Relaxed point defects in MgCd3O4 (Cmmm)

Each is one defect in a periodic cell, named by the atoms that it adds and removes. Nearby atoms may have rearranged, and its site needn't be the most stable one. Unless it was free, the lattice is the bulk crystal's, which may come from another functional.

One O vacancy (Cd27Mg9O35, charge +1, atomic moments summing to 0.6 μB), relaxed in r2SCAN:
71
Lattice="0 0 -9.7336 9.2186 0 -3.2445 4.6093 -9.7868 0" pbc="T T T"
Cd 11.522 -8.139 -11.351
O 9.215 -5.024 -11.351
Cd 6.913 -1.651 -11.352
O 9.25 -1.46 -11.422
O 9.213 -8.04 -11.333
O 7.039 -6.567 -9.73
Cd 4.607 -6.518 -9.732
Mg 9.226 -6.529 -9.729
O 11.417 -6.528 -9.731
Mg 4.616 -3.26 -9.729
O 6.807 -3.267 -9.732
Cd 9.226 -3.269 -9.734
O 2.427 -3.221 -9.729
Cd 4.686 -0.003 -9.733
O 7.074 -0.004 -9.745
O 4.639 -8.326 -8.175
Cd 6.932 -8.177 -8.131
Cd 11.543 -8.156 -8.104
O 9.225 -8.059 -8.129
O 9.22 -5.044 -8.111
Cd 2.302 -4.887 -8.113
Cd 6.916 -4.9 -8.113
O 4.609 -4.76 -8.115
O 4.617 -1.745 -8.12
Cd 2.324 -1.609 -8.129
Cd 6.932 -1.633 -8.104
O 9.236 -1.512 -8.109
O 6.786 -9.786 -6.525
Cd 4.615 -6.523 -6.492
O 7.028 -6.542 -6.506
Mg 9.215 -6.512 -6.482
O 11.404 -6.521 -6.49
Mg 4.607 -3.273 -6.48
O 6.799 -3.267 -6.488
Cd 9.223 -3.266 -6.489
O 2.419 -3.245 -6.506
Mg 0.005 -0.001 -6.503
Cd 4.625 -0.001 -6.486
O 7.065 -0.001 -6.477
O 4.626 -8.283 -4.863
Cd 6.917 -8.16 -4.869
Cd 11.511 -8.14 -4.877
O 9.209 -8.02 -4.877
O 9.212 -5.008 -4.867
Cd 2.302 -4.88 -4.868
Cd 6.908 -4.91 -4.865
O 4.606 -4.764 -4.868
O 4.6 -1.758 -4.872
Cd 2.309 -1.627 -4.868
Cd 6.903 -1.647 -4.877
O 9.247 -1.457 -4.807
Mg 9.212 -6.513 -3.253
Mg 4.606 -3.276 -3.26
Mg 4.614 -9.785 -3.229
O 11.565 -9.786 -3.246
Mg 13.596 -9.785 -3.247
Cd 4.612 -6.523 -3.242
O 7.031 -6.543 -3.228
O 11.386 -6.52 -3.244
O 6.78 -3.26 -3.244
Cd 9.214 -3.264 -3.243
O 2.423 -3.246 -3.228
O 2.184 0.001 -3.205
Cd 4.6 0.001 -3.243
O 4.634 -8.322 -1.561
Cd 6.927 -8.172 -1.6
Cd 2.303 -4.885 -1.618
Cd 6.913 -4.901 -1.62
O 4.608 -4.765 -1.62
O 4.601 -1.743 -1.592
Cd 2.316 -1.615 -1.6

One interstitial O atom (Cd27Mg9O37, charge -2), loosely relaxed in r2SCAN:
73
Lattice="0 0 -9.7336 9.2186 0 -3.2445 4.6093 -9.7868 0" pbc="T T T"
O 9.079 -8.958 -11.353
Cd 11.281 -4.97 -11.353
Cd 7.055 -4.881 -11.366
O 9.111 -4.114 -11.385
Cd 6.924 -1.634 -11.354
Cd 11.266 -8.086 -11.346
O 9.624 -6.534 -11.339
O 9.19 -1.238 -11.322
Mg 4.607 -3.366 -9.753
O 11.663 -9.774 -9.711
Mg 4.597 -9.661 -9.657
Cd 4.651 -6.516 -9.722
O 7.067 -6.524 -9.71
O 2.49 -3.262 -9.743
O 6.713 -3.249 -9.678
O 2.085 -0.024 -9.688
O 11.637 -6.516 -9.587
Cd 9.188 -3.043 -9.612
Cd 4.613 -0.24 -9.6
Mg 9.181 -6.523 -9.499
O 4.582 -8.182 -8.093
Cd 6.902 -8.18 -8.114
Cd 11.549 -8.162 -8.103
O 9.22 -8.001 -8.06
O 9.219 -5.03 -8.069
Cd 6.891 -4.879 -8.108
O 4.578 -4.727 -8.105
Cd 2.215 -1.684 -8.1
Cd 6.903 -1.624 -8.097
O 9.209 -1.472 -8.071
O 4.582 -1.754 -8.023
O 6.817 -9.777 -6.487
Cd 9.207 -9.763 -6.491
Mg 4.563 -9.673 -6.527
Cd 4.633 -6.482 -6.507
O 7.04 -6.523 -6.486
Mg 9.248 -6.524 -6.484
O 11.414 -6.525 -6.487
O 2.462 -3.264 -6.477
Mg 4.577 -3.288 -6.512
O 6.818 -3.258 -6.494
Cd 9.249 -3.283 -6.495
O 7.038 0 -6.485
O 9.256 -1.508 -4.971
Cd 6.928 -8.173 -4.858
Cd 11.583 -8.16 -4.872
O 9.242 -8.018 -4.909
O 9.24 -5.05 -4.92
Cd 2.337 -4.878 -4.858
Cd 6.935 -4.875 -4.86
O 4.615 -1.789 -4.936
Cd 2.304 -1.641 -4.882
Cd 6.936 -1.621 -4.886
O 4.642 -8.306 -4.841
O 4.651 -4.745 -4.843
Mg 9.215 -6.523 -3.46
O 11.624 -6.517 -3.379
Cd 9.247 -3.009 -3.384
Cd 4.658 -0.229 -3.379
O 11.705 -9.771 -3.263
O 7.09 -6.532 -3.266
O 6.754 -3.225 -3.306
O 2.134 -0.042 -3.3
Mg 4.663 -9.777 -3.239
Cd 4.648 -6.563 -3.243
Mg 4.668 -3.357 -3.217
O 2.438 -3.265 -3.246
O 4.709 -4.875 -1.669
O 4.693 -8.319 -1.645
Cd 7.037 -8.166 -1.623
Cd 2.356 -4.869 -1.627
O 4.647 -2.04 -1.629
Cd 2.417 -1.567 -1.624

One interstitial O atom (Cd27Mg9O37, charge -1, atomic moments summing to 0.9 μB), loosely relaxed in r2SCAN:
73
Lattice="0 0 -9.7336 9.2186 0 -3.2445 4.6093 -9.7868 0" pbc="T T T"
Cd 11.39 -8.123 -11.351
O 9.281 -6.554 -11.357
Cd 7.059 -4.912 -11.358
Cd 11.411 -4.924 -11.355
O 9.235 -4.316 -11.358
Cd 6.924 -1.624 -11.355
O 9.217 -8.765 -11.349
O 9.21 -1.315 -11.344
O 2.493 -3.26 -9.754
Mg 4.626 -3.34 -9.76
Mg 4.619 -9.711 -9.708
Cd 4.629 -6.525 -9.733
O 7.017 -6.524 -9.683
O 11.469 -6.515 -9.667
O 6.756 -3.261 -9.705
O 2.143 -0.005 -9.707
O 7.071 -0.002 -9.706
Cd 9.205 -3.084 -9.638
Cd 4.614 -0.189 -9.626
Mg 9.217 -6.518 -9.441
O 4.569 -8.205 -8.094
Cd 6.895 -8.175 -8.106
Cd 11.547 -8.168 -8.103
O 9.224 -8.014 -8.052
O 9.223 -5.019 -8.055
Cd 6.889 -4.879 -8.102
O 4.574 -4.747 -8.1
O 4.599 -1.76 -8.052
Cd 2.251 -1.675 -8.107
Cd 6.917 -1.629 -8.101
O 9.227 -1.481 -8.071
Cd 9.217 -9.777 -6.491
Mg 4.582 -9.712 -6.522
Cd 4.6 -6.499 -6.495
O 7.035 -6.523 -6.49
Mg 9.236 -6.522 -6.492
O 11.429 -6.523 -6.487
O 2.469 -3.254 -6.466
Mg 4.589 -3.274 -6.502
O 6.811 -3.253 -6.492
Cd 9.247 -3.267 -6.485
O 2.198 -0.002 -6.491
O 7.047 -0.004 -6.485
O 4.624 -8.293 -4.864
Cd 6.916 -8.173 -4.876
Cd 11.579 -8.164 -4.876
O 9.242 -8.022 -4.923
O 9.241 -5.032 -4.925
Cd 2.33 -4.875 -4.856
Cd 6.92 -4.875 -4.876
O 4.628 -4.752 -4.862
O 4.627 -1.783 -4.906
Cd 2.316 -1.63 -4.869
Cd 6.941 -1.628 -4.877
O 9.258 -1.495 -4.918
Mg 9.224 -6.521 -3.537
O 11.709 -9.779 -3.272
O 7.029 -6.527 -3.299
O 11.486 -6.519 -3.306
O 6.79 -3.252 -3.273
Cd 9.242 -3.076 -3.342
Cd 4.649 -0.179 -3.348
O 2.169 -0.01 -3.272
Mg 4.659 -9.77 -3.233
Cd 4.65 -6.547 -3.241
O 2.439 -3.257 -3.242
Mg 4.666 -3.333 -3.214
O 4.68 -8.296 -1.637
Cd 7.053 -8.134 -1.621
Cd 2.353 -4.872 -1.63
O 4.683 -4.844 -1.642
O 4.644 -1.954 -1.633
Cd 2.387 -1.583 -1.623

One interstitial Mg atom (Cd27Mg10O36, charge +2), loosely relaxed in r2SCAN:
73
Lattice="0 0 -9.7336 9.2186 0 -3.2445 4.6093 -9.7868 0" pbc="T T T"
Mg 9.351 -0.477 -12.934
O 9.125 -8.048 -11.389
O 9.275 -5.076 -11.377
Cd 6.915 -1.625 -11.361
O 9.225 -1.647 -11.333
Cd 11.288 -8.237 -11.126
Cd 5.028 -5.863 -9.763
Mg 4.588 -3.057 -9.773
Cd 9.115 -9.771 -9.693
O 7.106 -6.516 -9.729
Mg 9.198 -6.482 -9.708
O 11.352 -6.521 -9.717
O 2.472 -3.289 -9.746
O 6.706 -3.335 -9.75
Cd 9.25 -3.286 -9.714
O 7.067 -0.072 -9.707
O 2.118 -0.05 -9.722
Mg 9.207 -0.004 -9.698
Cd 6.861 -8.156 -8.113
Cd 11.511 -8.17 -8.113
O 9.2 -8.053 -8.11
O 9.228 -5.012 -8.116
Cd 2.338 -4.937 -8.122
Cd 2.318 -1.691 -8.071
O 4.605 -1.737 -8.126
Cd 6.912 -1.673 -8.115
O 9.208 -1.525 -8.113
O 4.566 -8.262 -8.049
Cd 6.994 -4.821 -8.013
O 4.614 -4.715 -7.988
Mg 13.81 -9.779 -6.517
Cd 4.589 -6.523 -6.478
O 7.033 -6.521 -6.505
Mg 9.172 -6.501 -6.514
O 11.341 -6.505 -6.517
O 2.452 -3.279 -6.478
Mg 4.617 -3.26 -6.459
Cd 9.25 -3.26 -6.478
O 2.139 -0.007 -6.501
Cd 4.515 -0.036 -6.52
O 7.06 -0.047 -6.522
O 6.788 -3.231 -6.445
Cd 11.291 -8.213 -5.105
O 4.573 -8.28 -4.879
Cd 6.848 -8.143 -4.87
O 9.233 -5.076 -4.859
Cd 2.318 -4.884 -4.868
Cd 6.91 -4.889 -4.868
O 4.617 -4.749 -4.863
Cd 2.277 -1.632 -4.867
Cd 6.918 -1.59 -4.856
O 9.238 -1.588 -4.861
O 9.129 -8.045 -4.843
O 4.608 -1.709 -4.849
Cd 9.106 -9.78 -3.254
Cd 4.59 -6.484 -3.276
Cd 9.266 -3.39 -3.274
O 2.44 -3.262 -3.25
Mg 4.615 -3.243 -3.295
O 6.8 -3.196 -3.269
O 6.721 -9.777 -3.238
O 11.9 -9.68 -3.24
Mg 12.922 -8.005 -3.245
O 11.506 -6.672 -3.249
Mg 9.189 -6.573 -3.25
O 7.015 -6.504 -3.233
O 4.547 -8.172 -1.706
Cd 7.029 -4.818 -1.724
O 4.607 -4.632 -1.73
Cd 2.321 -1.656 -1.662
Cd 6.833 -8.154 -1.615
Cd 2.323 -4.934 -1.627
O 4.623 -1.648 -1.618

One interstitial Cd atom (Cd28Mg9O36, charge +2), loosely relaxed in r2SCAN:
73
Lattice="0 0 -9.7336 9.2186 0 -3.2445 4.6093 -9.7868 0" pbc="T T T"
O 9.128 -8.049 -11.371
O 9.278 -5.057 -11.354
Cd 6.893 -1.65 -11.353
O 9.199 -1.687 -11.33
Cd 11.327 -8.257 -11.193
Mg 4.517 -2.873 -9.804
Cd 9.116 -9.712 -9.699
Cd 4.02 -7.73 -9.735
O 11.342 -6.559 -9.727
O 7.082 -6.527 -9.729
Mg 9.206 -6.506 -9.714
Cd 5.181 -5.435 -9.732
O 6.566 -3.399 -9.743
O 2.498 -3.27 -9.748
Cd 9.276 -3.311 -9.711
O 7.009 -0.101 -9.712
Mg 9.195 -0.05 -9.65
O 2.054 -0.029 -9.722
Cd 6.872 -8.156 -8.091
Cd 11.506 -8.187 -8.114
O 9.189 -8.037 -8.111
O 9.25 -5.019 -8.13
Cd 2.348 -4.94 -8.109
Cd 2.292 -1.673 -8.065
O 4.577 -1.711 -8.137
Cd 6.886 -1.699 -8.124
O 9.186 -1.556 -8.121
Cd 7.057 -4.838 -7.931
O 4.608 -8.359 -7.835
O 4.602 -4.79 -7.82
Mg 9.192 -0.024 -6.56
O 7.072 -6.54 -6.475
Mg 9.2 -6.541 -6.493
O 11.329 -6.537 -6.508
O 2.441 -3.286 -6.476
Cd 9.262 -3.268 -6.471
O 7.007 -0.066 -6.534
O 2.163 -0.035 -6.483
Cd 4.536 -0.031 -6.513
Cd 4.59 -6.562 -6.419
Mg 4.603 -3.262 -6.43
O 6.777 -3.228 -6.445
Cd 11.341 -8.236 -5.046
O 4.57 -8.334 -4.883
Cd 6.851 -8.164 -4.869
O 9.147 -8.063 -4.85
O 9.219 -5.054 -4.874
Cd 2.327 -4.914 -4.868
Cd 6.906 -4.891 -4.867
Cd 11.534 -4.934 -4.886
O 4.604 -1.734 -4.858
Cd 2.284 -1.649 -4.869
Cd 6.905 -1.597 -4.862
O 9.218 -1.601 -4.859
O 4.617 -4.746 -4.849
Cd 9.117 -9.776 -3.271
Mg 9.2 -6.582 -3.261
O 11.343 -6.584 -3.254
Cd 4.594 -6.49 -3.311
O 7.056 -6.518 -3.25
Cd 9.295 -3.392 -3.284
O 2.416 -3.264 -3.254
Mg 4.6 -3.234 -3.323
O 6.784 -3.193 -3.271
O 2.131 -0.013 -3.259
O 11.875 -9.705 -3.235
Mg 9.28 -0.486 -3.19
O 4.581 -8.262 -1.945
O 4.573 -4.676 -1.856
Cd 7.079 -4.821 -1.788
Cd 2.288 -1.632 -1.671
Cd 6.839 -8.151 -1.632
O 4.594 -1.62 -1.647

O in place of one Mg atom (Cd27Mg8O37, charge -2), loosely relaxed in r2SCAN:
72
Lattice="0 0 -9.7336 9.2186 0 -3.2445 4.6093 -9.7868 0" pbc="T T T"
O 9.346 -1.374 -12.31
Cd 11.57 -8.166 -11.406
O 9.222 -7.93 -11.384
O 9.215 -4.989 -11.383
Cd 6.897 -1.592 -11.404
O 9.109 -1.472 -10.812
Cd 9.351 -9.762 -9.764
O 7.196 -9.739 -9.765
Mg 9.214 -6.563 -9.764
O 2.472 -3.274 -9.752
Mg 4.604 -3.252 -9.762
O 6.775 -3.247 -9.753
O 11.612 -9.723 -9.716
Cd 4.61 -6.612 -9.744
O 7.038 -6.502 -9.742
O 11.349 -6.485 -9.741
Cd 9.216 -3.359 -9.703
Cd 6.879 -8.179 -8.158
Cd 2.312 -1.572 -8.177
O 9.216 -1.439 -8.157
Cd 11.524 -8.104 -8.097
O 9.222 -7.964 -8.087
O 9.202 -5.014 -8.12
Cd 2.312 -4.885 -8.136
Cd 6.871 -4.89 -8.126
O 4.6 -4.728 -8.143
O 4.64 -1.757 -8.094
Cd 6.948 -1.624 -8.115
O 4.611 -8.072 -7.894
Cd 9.22 -3.304 -6.602
O 6.818 -9.757 -6.505
Cd 9.23 -9.775 -6.495
O 11.629 -9.763 -6.501
O 7.069 -6.496 -6.505
Mg 9.217 -6.55 -6.492
O 11.371 -6.491 -6.5
Cd 4.604 -6.419 -6.462
O 6.758 -3.257 -6.498
O 2.428 -3.237 -6.532
Mg 4.617 -3.186 -6.519
Mg 4.614 -9.634 -6.399
O 9.223 -1.643 -5.228
Cd 6.914 -8.114 -4.889
O 9.215 -8 -4.91
O 9.238 -5.064 -4.883
Cd 2.304 -4.87 -4.884
Cd 6.926 -4.867 -4.895
O 4.607 -4.751 -4.886
O 4.597 -1.772 -4.915
Cd 2.275 -1.62 -4.897
O 4.612 -8.262 -4.844
Cd 11.559 -8.183 -4.846
Cd 7 -1.572 -4.824
Cd 9.223 -3.376 -3.385
O 6.786 -9.76 -3.27
Mg 9.228 -6.563 -3.261
Cd 4.619 -6.456 -3.28
O 7.077 -6.496 -3.267
O 11.415 -6.514 -3.267
O 2.468 -3.253 -3.275
O 6.755 -3.256 -3.266
Mg 4.603 -3.204 -3.253
Mg 4.603 -9.767 -3.239
Cd 9.074 -9.785 -3.239
O 11.256 -9.771 -3.242
O 4.609 -8.106 -1.811
Cd 2.34 -4.884 -1.651
Cd 6.875 -8.16 -1.608
Cd 6.906 -4.881 -1.639
O 4.624 -4.765 -1.622
O 4.582 -1.815 -1.639
Cd 2.213 -1.583 -1.57

O in place of one Cd atom (Cd26Mg9O37, charge -2), loosely relaxed in r2SCAN:
72
Lattice="0 0 -9.7336 9.2186 0 -3.2445 4.6093 -9.7868 0" pbc="T T T"
Mg 13.753 -9.751 -12.954
O 9.203 -7.774 -11.46
O 9.208 -4.906 -11.372
Cd 11.388 -8.222 -11.285
Cd 6.903 -4.883 -11.342
Cd 11.5 -4.893 -11.339
Cd 6.904 -1.588 -11.293
O 9.225 -1.511 -11.336
O 4.425 -0.85 -11.117
O 6.523 -9.758 -9.702
Cd 4.603 -6.574 -9.724
Mg 9.199 -6.579 -9.729
O 7.047 -6.51 -9.726
O 11.366 -6.505 -9.719
O 2.446 -3.253 -9.717
O 6.818 -3.286 -9.672
Cd 9.22 -3.226 -9.715
O 7.241 -0.002 -9.718
Mg 4.607 -3.281 -9.534
Cd 6.957 -8.184 -8.158
Cd 11.441 -8.196 -8.161
Cd 2.365 -1.565 -8.164
O 4.569 -8.231 -8.093
O 9.215 -4.97 -8.079
Cd 6.915 -4.904 -8.082
Cd 11.503 -4.888 -8.094
O 4.594 -4.799 -8.084
Cd 6.846 -1.577 -8.148
O 9.214 -1.495 -8.076
O 9.203 -7.882 -8.003
O 4.602 -1.895 -7.936
Cd 9.207 -9.767 -6.641
Mg 4.64 -9.775 -6.491
O 6.784 -9.771 -6.48
O 11.623 -9.774 -6.481
Mg 13.809 -9.775 -6.488
Cd 4.573 -6.546 -6.488
O 6.995 -6.522 -6.48
Mg 9.228 -6.504 -6.485
O 11.413 -6.51 -6.495
O 6.796 -3.257 -6.469
O 2.399 -3.25 -6.468
Cd 9.2 -3.236 -6.484
Mg 4.596 -3.267 -6.438
O 4.584 -8.255 -4.853
Cd 6.9 -8.136 -4.864
Cd 11.522 -8.126 -4.87
O 9.216 -8.006 -4.904
O 9.231 -5.026 -4.868
Cd 6.916 -4.89 -4.859
O 4.593 -4.741 -4.879
Cd 6.874 -1.617 -4.861
O 9.178 -1.528 -4.884
O 4.594 -1.755 -4.793
Cd 2.306 -1.612 -4.85
O 6.709 -9.756 -3.263
Cd 9.209 -9.636 -3.322
Mg 4.601 -3.331 -3.312
O 11.651 -9.782 -3.238
Cd 4.616 -6.58 -3.241
O 7.019 -6.514 -3.247
O 11.412 -6.513 -3.237
Mg 9.212 -6.445 -3.239
O 6.821 -3.261 -3.248
O 2.433 -3.233 -3.208
Cd 9.214 -3.214 -3.235
O 4.59 -8.304 -1.633
Cd 7.008 -8.226 -1.561
Cd 2.33 -4.871 -1.609
O 4.62 -4.921 -1.649
O 4.751 -2.323 -1.565
Cd 2.273 -1.564 -1.573

O in place of one Cd atom (Cd26Mg9O37, charge -4), relaxed in r2SCAN:
72
Lattice="0 0 -9.7336 9.2186 0 -3.2445 4.6093 -9.7868 0" pbc="T T T"
Mg 13.782 -9.759 -12.929
O 9.176 -4.559 -11.453
O 9.238 -7.163 -11.303
Cd 6.915 -4.891 -11.34
Cd 11.42 -4.947 -11.324
O 9.189 -1.404 -11.305
O 9.219 -9.785 -11.177
Cd 11.089 -8.303 -11.245
Cd 6.498 -1.504 -11.247
O 11.844 -9.78 -9.67
Cd 4.612 -6.668 -9.699
O 7.026 -6.505 -9.66
O 11.436 -6.505 -9.658
O 2.438 -3.283 -9.668
O 6.785 -3.286 -9.65
Cd 9.151 -3.128 -9.738
O 1.959 -0.003 -9.688
Mg 9.191 -6.495 -9.505
Mg 4.596 -3.302 -9.518
O 4.584 -8.237 -8.062
Cd 6.944 -8.202 -8.143
Cd 11.475 -8.203 -8.128
O 9.213 -4.98 -8.084
Cd 6.894 -4.902 -8.062
O 4.571 -4.79 -8.057
Cd 2.313 -1.609 -8.134
Cd 6.864 -1.592 -8.134
O 9.217 -1.505 -8.058
O 9.207 -7.878 -7.96
O 4.595 -1.896 -7.951
Cd 9.214 -9.784 -6.695
Mg 4.614 -9.759 -6.526
O 6.822 -9.785 -6.463
Cd 4.565 -6.558 -6.496
O 7.001 -6.537 -6.463
O 11.405 -6.541 -6.486
O 2.399 -3.26 -6.459
Mg 4.581 -3.293 -6.459
O 6.82 -3.262 -6.475
Cd 9.269 -3.249 -6.46
O 6.992 -0.012 -6.464
Mg 9.254 -6.515 -6.438
O 4.618 -8.306 -4.856
O 9.242 -8.012 -4.903
O 9.259 -5.044 -4.92
Cd 6.939 -4.892 -4.856
O 4.619 -4.774 -4.902
O 4.605 -1.83 -4.88
Cd 6.928 -1.635 -4.854
O 9.238 -1.544 -4.91
Cd 6.931 -8.161 -4.844
Cd 11.57 -8.13 -4.844
Cd 2.31 -4.901 -4.833
Cd 2.291 -1.644 -4.84
Cd 4.627 -0.01 -3.528
O 7.076 -6.526 -3.275
O 11.408 -6.508 -3.255
Mg 9.234 -6.349 -3.304
Mg 4.644 -3.4 -3.339
O 2.415 -3.283 -3.252
O 6.788 -3.264 -3.279
Cd 9.228 -3.045 -3.265
O 2.134 -0.01 -3.258
Cd 4.689 -6.721 -3.243
Mg 0.063 -0.051 -3.165
O 7.103 -0.004 -3.25
O 4.654 -5.238 -1.666
O 4.625 -8.406 -1.625
Cd 2.411 -4.841 -1.596
O 4.614 -2.621 -1.594
Cd 7.355 -8.289 -1.515
Cd 2.753 -1.482 -1.505

O in place of one Cd atom (Cd26Mg9O37, charge -3, atomic moments summing to 0.9 μB), loosely relaxed in r2SCAN:
72
Lattice="0 0 -9.7336 9.2186 0 -3.2445 4.6093 -9.7868 0" pbc="T T T"
Mg 13.774 -9.771 -12.941
O 9.203 -4.736 -11.434
Cd 11.273 -8.264 -11.266
O 9.226 -7.433 -11.33
Cd 6.917 -4.893 -11.339
Cd 11.478 -4.925 -11.33
Cd 6.669 -1.533 -11.264
O 9.18 -1.462 -11.311
O 9.217 -9.783 -11.078
O 11.862 -9.783 -9.676
Cd 4.614 -6.615 -9.712
O 7.029 -6.507 -9.685
O 11.416 -6.504 -9.679
O 2.434 -3.281 -9.691
O 6.79 -3.287 -9.675
Cd 9.179 -3.185 -9.736
O 1.941 -0.005 -9.678
Mg 9.204 -6.53 -9.575
Mg 4.606 -3.268 -9.583
O 4.571 -8.24 -8.077
Cd 6.949 -8.195 -8.147
Cd 11.472 -8.203 -8.138
O 9.214 -4.985 -8.104
Cd 6.904 -4.901 -8.071
Cd 11.522 -4.898 -8.081
O 4.59 -4.787 -8.079
Cd 2.333 -1.607 -8.141
Cd 6.867 -1.593 -8.139
O 9.224 -1.51 -8.062
O 9.21 -7.883 -7.962
O 4.605 -1.899 -7.956
Cd 4.609 -0.001 -6.687
Mg 4.631 -9.778 -6.508
O 6.806 -9.786 -6.469
Cd 4.576 -6.559 -6.49
O 6.999 -6.535 -6.466
O 11.413 -6.535 -6.482
O 2.4 -3.261 -6.466
Mg 4.596 -3.281 -6.454
O 6.825 -3.265 -6.471
Cd 9.255 -3.247 -6.466
O 7.013 -0.007 -6.463
Mg 9.241 -6.52 -6.444
Cd 11.56 -8.136 -4.853
O 9.233 -8.012 -4.87
O 9.242 -5.049 -4.899
O 4.614 -4.759 -4.888
O 4.609 -1.804 -4.855
Cd 6.93 -1.641 -4.857
O 9.252 -1.541 -4.889
O 4.618 -8.286 -4.839
Cd 6.922 -8.154 -4.848
Cd 6.928 -4.895 -4.849
Cd 2.299 -1.647 -4.847
Cd 4.624 -0.005 -3.474
O 7.051 -6.528 -3.251
Mg 9.226 -6.399 -3.263
Mg 4.632 -3.37 -3.28
O 6.803 -3.263 -3.254
O 2.145 -0.008 -3.254
O 7.089 -0.004 -3.256
Cd 4.656 -6.644 -3.237
O 11.419 -6.522 -3.238
O 2.416 -3.276 -3.234
Cd 9.224 -3.123 -3.244
Mg 0.047 -0.028 -3.194
O 4.633 -5.063 -1.664
O 4.64 -8.353 -1.629
Cd 2.357 -4.865 -1.597
O 4.616 -2.357 -1.607
Cd 7.166 -8.261 -1.53
Cd 2.57 -1.519 -1.525

Mg in place of one O atom (Cd27Mg10O35, charge +2), loosely relaxed in r2SCAN:
72
Lattice="0 0 -9.7336 9.2186 0 -3.2445 4.6093 -9.7868 0" pbc="T T T"
Cd 11.522 -8.021 -11.353
Cd 6.945 -4.832 -11.367
O 9.22 -1.959 -11.367
Cd 6.885 -1.642 -11.363
O 9.246 -8.119 -11.331
O 9.235 -5.118 -11.347
Mg 9.19 -0.041 -11.328
O 12.163 -9.697 -9.916
O 7.046 -6.481 -9.762
O 2.485 -3.218 -9.765
Cd 9.134 -9.755 -9.724
Cd 4.609 -6.458 -9.677
Mg 9.215 -6.485 -9.74
O 11.38 -6.495 -9.703
Cd 9.212 -3.339 -9.68
Mg 4.607 -3.247 -9.747
O 6.733 -3.207 -9.716
O 6.376 -9.713 -9.585
O 9.181 -8.074 -8.139
Cd 11.498 -8.092 -8.106
Cd 6.887 -8.011 -8.113
O 9.198 -5.023 -8.12
Cd 2.291 -4.833 -8.11
Cd 6.883 -4.845 -8.104
O 4.589 -4.651 -8.106
Cd 2.317 -1.665 -8.1
O 4.603 -1.612 -8.119
Cd 6.9 -1.617 -8.124
O 9.221 -1.54 -7.923
O 6.202 -9.685 -6.722
Cd 9.304 -9.74 -6.488
O 11.678 -9.748 -6.488
Cd 4.598 -6.471 -6.546
O 7.09 -6.484 -6.468
Mg 9.233 -6.472 -6.481
O 11.33 -6.497 -6.486
Cd 9.209 -3.312 -6.492
O 2.487 -3.208 -6.452
Mg 4.615 -3.242 -6.468
O 6.748 -3.209 -6.484
Mg 4.592 -9.734 -5.707
O 9.218 -1.535 -5.039
Cd 6.923 -8.091 -4.881
O 9.222 -8.072 -4.865
Cd 11.526 -8.1 -4.852
O 9.22 -5.003 -4.867
Cd 2.308 -4.863 -4.853
Cd 6.899 -4.852 -4.871
O 4.607 -4.726 -4.894
Cd 2.311 -1.616 -4.878
O 4.613 -1.632 -4.862
Cd 6.914 -1.605 -4.847
O 4.603 -8.141 -4.682
O 6.754 -9.749 -3.258
O 7.101 -6.481 -3.257
Mg 9.21 -6.471 -3.251
O 11.37 -6.493 -3.267
Mg 4.602 -3.258 -3.261
Cd 9.226 -3.343 -3.302
O 6.715 -3.202 -3.269
Mg 4.602 -9.757 -3.226
Cd 9.126 -9.756 -3.244
Cd 4.62 -6.39 -3.239
O 2.482 -3.228 -3.249
O 12.257 -9.678 -3.014
O 4.62 -8.15 -1.79
Cd 6.932 -8.067 -1.645
Cd 2.326 -4.867 -1.636
O 4.632 -4.719 -1.607
Cd 2.308 -1.636 -1.63
O 4.607 -1.634 -1.599
Mg 4.68 -9.739 -0.749

Mg in place of one O atom (Cd27Mg10O35, charge +4), loosely relaxed in r2SCAN:
72
Lattice="0 0 -9.7336 9.2186 0 -3.2445 4.6093 -9.7868 0" pbc="T T T"
Cd 11.57 -8.175 -11.366
O 9.267 -5.096 -11.379
Cd 11.542 -4.983 -11.368
Cd 6.96 -4.86 -11.374
Cd 6.931 -1.627 -11.361
O 9.204 -8.093 -11.312
O 9.154 -1.773 -10.961
O 7.051 -6.572 -9.783
Mg 9.25 -6.582 -9.775
O 11.47 -6.597 -9.754
Cd 4.643 -6.399 -9.797
Mg 4.693 -3.252 -9.784
Cd 4.793 -0.006 -9.762
Cd 9.233 -3.475 -9.656
O 6.778 -3.285 -9.728
O 2.475 -3.243 -9.71
O 7.125 -0.01 -9.723
Mg 9.154 -0.218 -9.489
O 4.678 -8.434 -8.667
Mg 0.819 -0.435 -8.681
O 4.754 -1.696 -8.174
Cd 11.567 -8.171 -8.101
O 9.227 -8.119 -8.144
Cd 6.969 -7.995 -8.109
O 9.205 -5.116 -8.138
Cd 6.904 -4.87 -8.132
Cd 11.545 -4.943 -8.088
O 4.615 -4.776 -8.058
Cd 7.001 -1.665 -8.081
Cd 2.629 -1.993 -7.957
O 9.301 -1.495 -7.885
O 1.986 -0.103 -6.994
O 11.335 -6.496 -6.551
Cd 4.613 -6.49 -6.478
O 7.002 -6.48 -6.505
Mg 9.188 -6.491 -6.53
Cd 9.267 -3.351 -6.521
O 6.873 -3.255 -6.459
Cd 4.624 -0.01 -6.534
O 11.837 -9.783 -6.392
O 2.523 -3.393 -6.369
Mg 4.705 -3.359 -6.373
O 4.681 -8.333 -5.069
O 9.096 -8.007 -4.976
Cd 11.296 -8.038 -5.012
O 4.584 -1.716 -4.957
Cd 6.898 -8.109 -4.902
O 9.266 -4.947 -4.871
Cd 2.327 -1.661 -4.866
Cd 6.898 -1.644 -4.879
Cd 6.976 -4.869 -4.844
O 4.666 -4.736 -4.81
O 9.636 -1.094 -4.021
Mg 13.216 -9.261 -3.873
Mg 4.693 -9.602 -3.407
O 6.804 -9.759 -3.251
Cd 9.164 -9.764 -3.273
O 11.425 -9.735 -3.333
O 11.421 -6.581 -3.295
O 7.103 -6.483 -3.264
Cd 4.642 -6.376 -3.294
O 6.834 -3.19 -3.257
Mg 9.214 -6.49 -3.237
Cd 9.25 -3.27 -3.177
O 2.419 -3.247 -3.214
Mg 4.622 -3.24 -3.224
O 4.658 -8.088 -1.957
Cd 6.932 -8.09 -1.695
Cd 2.337 -4.884 -1.617
O 4.635 -4.691 -1.617
O 4.597 -1.715 -1.611
Cd 2.356 -1.641 -1.646
